Relaxed surfaces of RaGd2O4 (Pnma)

Miller indices refer to the conventional cell with roughly a = 10.5 Å, b = 3.5 Å, c = 12.3 Å. A slab's termination, or an adsorbate's site, needn't be the most stable one. Unless it was free, the lattice is the bulk crystal's, which may come from another functional.

A (001) slab (8 Gd, 16 O and 4 Ra atoms), relaxed in r2SCAN:
28
Lattice="3.5406 0 0 0 10.679 0 0 0 27.4647" pbc="T T F"
O 2.655 0.001 8.269
Ra 2.655 8.212 8.853
O 0.885 3.125 9.169
Gd 0.885 0.835 9.296
Gd 2.655 4.447 9.398
O 0.885 6.1 9.532
O 0.885 9.357 10.517
O 2.655 1.177 11.01
O 2.655 4.675 11.526
Gd 0.885 6.218 11.974
Gd 2.655 9.884 12.081
Ra 0.885 2.643 12.434
O 2.655 7.567 12.587
O 0.885 10.501 13.428
O 0.885 5.162 14.037
O 2.655 2.227 14.878
Ra 0.885 7.982 15.03
Gd 2.655 4.544 15.384
Gd 0.885 0.879 15.491
O 2.655 10.015 15.939
O 2.655 6.516 16.454
O 0.885 4.017 16.947
O 0.885 0.76 17.932
Gd 2.655 9.787 18.067
Gd 0.885 6.175 18.169
O 0.885 8.464 18.296
Ra 2.655 2.872 18.611
O 2.655 5.341 19.195

A (100) slab (16 Gd, 32 O and 8 Ra atoms), relaxed in r2SCAN:
56
Lattice="7.0813 0 0 0 12.3537 0 0 0 26.6562" pbc="T T F"
Ra 4.378 7.339 8.049
Ra 6.421 1.931 8.156
O 4.458 4.829 8.492
O 0.766 4.052 8.642
O 0.797 0.12 9.368
O 4.57 0.133 9.422
Gd 2.58 4.606 9.78
O 2.739 6.968 9.888
O 6.122 7.116 9.903
Gd 2.678 11.151 9.867
Gd 6.192 4.838 9.952
Gd 6.209 10.977 10.01
O 4.368 9.634 10.304
O 0.982 9.764 10.506
O 6.192 2.596 10.789
O 2.69 2.693 11.063
Gd 0.947 7.558 11.178
O 0.905 5.281 11.408
Gd 0.914 1.369 11.516
Gd 4.445 1.351 11.475
Gd 4.435 7.529 11.513
O 4.487 5.273 11.559
O 2.659 12.134 11.782
O 6.232 12.069 11.867
O 2.624 8.03 12.897
O 6.225 8.116 12.91
Ra 2.678 4.384 13.283
Ra 0.901 10.432 13.288
Ra 6.213 4.256 13.374
Ra 4.436 10.56 13.378
O 0.889 1.94 13.752
O 4.49 1.854 13.764
O 0.882 5.891 14.795
O 4.454 5.957 14.881
Gd 2.679 1.352 15.147
Gd 6.2 7.545 15.144
O 2.627 11.45 15.102
Gd 2.669 7.528 15.186
O 6.209 11.458 15.252
Gd 6.167 1.381 15.482
O 4.424 8.869 15.598
O 0.921 8.773 15.872
O 6.132 3.587 16.155
O 2.746 3.456 16.362
Gd 0.905 4.799 16.652
Gd 0.922 11.015 16.709
O 4.375 0.791 16.772
O 0.991 0.94 16.757
Gd 4.436 4.974 16.795
Gd 4.534 10.784 16.881
O 2.543 6.31 17.239
O 6.317 6.296 17.296
O 6.347 10.229 18.019
O 2.656 11.008 18.169
Ra 0.691 8.108 18.505
Ra 2.737 1.166 18.61

A (302) slab (32 Gd, 64 O and 16 Ra atoms), relaxed in r2SCAN with the first 44 atoms held:
112
Lattice="3.5406 0 0 0 42.7749 0 0 0 27.9014" pbc="T T F"
O 2.655 19.514 11.81
Ra 0.885 21.629 12.24
Gd 0.885 39.322 12.24
Ra 2.655 0.27 12.289
Gd 0.885 17.964 12.259
Gd 2.655 3.769 12.4
Gd 0.885 6.935 12.417
O 2.655 16.494 12.377
Gd 2.655 25.155 12.366
O 0.885 36.984 12.44
Ra 0.885 10.434 12.528
Gd 0.885 28.323 12.451
Gd 2.655 14.156 12.577
Ra 2.655 31.85 12.578
Gd 2.655 35.515 12.559
O 0.885 33.964 13.007
O 2.655 8.146 13.384
O 0.885 4.928 13.496
O 0.885 24.315 13.578
O 2.655 27.158 13.568
O 2.655 12.217 13.772
O 2.655 39.552 13.773
O 0.885 14.523 14.129
O 0.885 29.962 14.128
O 2.655 2.424 14.323
O 0.885 42.356 14.334
O 2.655 21.811 14.406
O 0.885 18.593 14.518
O 2.655 35.55 14.895
Gd 0.885 12.583 15.324
Gd 0.885 34 15.343
Ra 0.885 37.664 15.324
Ra 2.655 16.305 15.373
Gd 0.885 1.584 15.535
O 0.885 10.245 15.524
Gd 2.655 19.805 15.485
Gd 0.885 22.97 15.501
O 2.655 32.53 15.461
Gd 2.655 41.191 15.45
Gd 2.655 8.775 15.643
Ra 0.885 26.47 15.612
Ra 2.655 5.111 15.662
Gd 2.655 30.192 15.661
O 0.885 7.225 16.091
O 0.885 25.017 8.197
O 0.885 10.264 8.382
O 2.655 13.456 8.507
O 2.655 32.604 8.465
O 0.885 39.894 8.522
O 0.885 29.19 8.672
O 2.655 3.548 8.829
Ra 2.655 26.995 8.93
Ra 0.885 5.411 9.188
Gd 0.885 12.363 9.228
O 2.655 0.564 9.33
Gd 0.885 1.894 9.261
Gd 2.655 30.453 9.319
Gd 2.655 9.357 9.366
O 0.885 20.962 9.351
Gd 0.885 23.465 9.416
Gd 0.885 33.526 9.407
Gd 2.655 40.804 9.436
Ra 2.655 15.74 9.513
Ra 0.885 37.336 9.452
Gd 2.655 19.599 9.599
O 0.885 17.989 9.823
O 2.655 35.111 10.18
O 0.885 8.217 10.477
O 0.885 31.692 10.534
O 2.655 11.162 10.584
O 2.655 38.871 10.736
O 2.655 23.341 10.782
O 0.885 14.102 11.033
O 0.885 26.099 11.183
O 0.885 41.326 11.161
O 2.655 5.77 11.297
O 2.655 29.168 11.334
O 0.885 2.658 11.367
O 2.655 24.082 16.535
O 0.885 20.969 16.604
O 0.885 40.346 16.568
O 2.655 0.639 16.718
O 2.655 28.188 16.74
O 2.655 12.637 16.868
O 0.885 3.398 17.12
O 0.885 30.643 17.165
O 0.885 15.577 17.317
O 2.655 18.522 17.425
O 2.655 37.823 17.367
O 0.885 34.403 17.721
O 2.655 8.75 18.078
Gd 0.885 7.141 18.303
Ra 0.885 10.999 18.389
Ra 2.655 32.178 18.45
Gd 2.655 3.275 18.486
Gd 0.885 17.382 18.536
Gd 0.885 28.71 18.465
Gd 2.655 35.988 18.495
O 2.655 5.777 18.551
Gd 2.655 24.846 18.641
O 0.885 26.176 18.571
Gd 0.885 39.062 18.582
Gd 2.655 14.376 18.673
Ra 2.655 21.328 18.713
Ra 0.885 42.519 18.971
O 0.885 23.191 19.073
O 2.655 40.324 19.229
O 0.885 13.283 19.394
O 2.655 29.621 19.379
O 0.885 36.91 19.436
O 2.655 16.475 19.52
O 2.655 1.723 19.704
